Relaxed structures: GaAs/In0.3125Al0.25Ga0.4375As on GaAs(001)

Each layer is strained to the substrate's lattice, and an alloy is one quasirandom cell.

A superlattice of the two layers (Al5As48Ga34In9), relaxed in r2SCAN:
96
Lattice="7.9917 0 0 0 7.9917 0 0 0 34.728" pbc="T T T"
Ga 4.014 4.024 0.711
Ga 7.973 4.023 0.717
Ga 4.015 7.975 0.732
Ga 7.973 7.972 0.763
As 2 4.023 2.109
As 5.992 4.005 2.148
As 2.005 7.968 2.131
As 5.986 7.987 2.17
Ga 2 2.003 3.513
Ga 5.991 2.004 3.551
Ga 2.001 5.991 3.555
Ga 5.991 5.991 3.567
As 0.008 2 4.942
As 3.987 2.001 4.945
As 0.003 5.993 4.961
As 3.993 5.992 4.965
Ga 0.002 0.004 6.359
Ga 3.993 0.004 6.36
Ga 0.002 3.993 6.36
Ga 3.993 3.992 6.36
As 1.998 0.001 7.769
As 5.993 0.002 7.766
As 1.999 3.994 7.764
As 5.992 3.993 7.761
Ga 2 2.001 9.17
Ga 5.991 2.001 9.172
Ga 2 5.99 9.169
Ga 5.991 5.99 9.171
As 0.001 2.007 10.568
As 3.994 2 10.58
As 0.002 5.982 10.572
As 3.992 5.989 10.584
Ga 0.004 0.002 11.951
Ga 3.991 0.001 11.984
Ga 0.003 3.991 11.995
Ga 3.991 3.991 11.999
As 1.979 0.007 13.376
As 6.011 0 13.355
As 1.996 3.984 13.421
As 5.994 3.99 13.402
Ga 1.98 1.972 14.832
Ga 6.008 1.971 14.786
Ga 1.981 6.013 14.79
Ga 6.008 6.014 14.775
As 4.001 6.075 16.146
As 4.019 1.904 16.185
As 7.983 5.997 16.215
As 7.963 1.988 16.256
Al 7.966 4.013 17.639
In 4.028 4.007 17.688
Ga 4.025 7.965 17.664
Ga 7.974 7.969 17.666
As 2.004 7.985 19.03
As 1.878 3.991 19.09
As 6 7.897 19.134
As 6.121 4.091 19.2
In 1.953 1.982 20.685
In 6.031 1.986 20.692
In 1.965 5.999 20.687
Ga 6.039 6.001 20.696
As 4.092 5.896 22.156
As 3.988 2.101 22.253
As 7.908 6.004 22.279
As 7.99 1.988 22.374
Al 4.012 4.021 23.712
Al 7.98 4.015 23.722
In 4.003 7.969 23.706
Ga 7.976 7.971 23.723
As 1.999 4.011 25.136
As 5.997 4 25.154
As 1.893 7.987 25.208
As 6.091 7.99 25.221
Al 1.963 2.01 26.589
Ga 6.033 2.005 26.586
Ga 1.959 5.992 26.585
Ga 6.03 5.989 26.586
As 4.009 1.914 27.936
As 3.998 6.07 27.919
As 7.988 5.967 28.045
As 7.98 2.028 28.064
Ga 4.021 7.974 29.419
Ga 7.976 7.979 29.441
In 4.021 4.004 29.464
Al 7.967 4.011 29.502
As 2.009 7.991 30.796
As 1.907 3.99 30.924
As 5.992 7.905 30.892
As 6.083 4.093 31.023
In 1.983 1.958 32.487
In 6.005 1.967 32.483
In 1.988 6.028 32.481
Ga 6.007 6.032 32.483
As 4.088 6.011 33.999
As 7.902 6.024 34.026
As 3.997 1.993 34.098
As 7.988 1.978 34.128
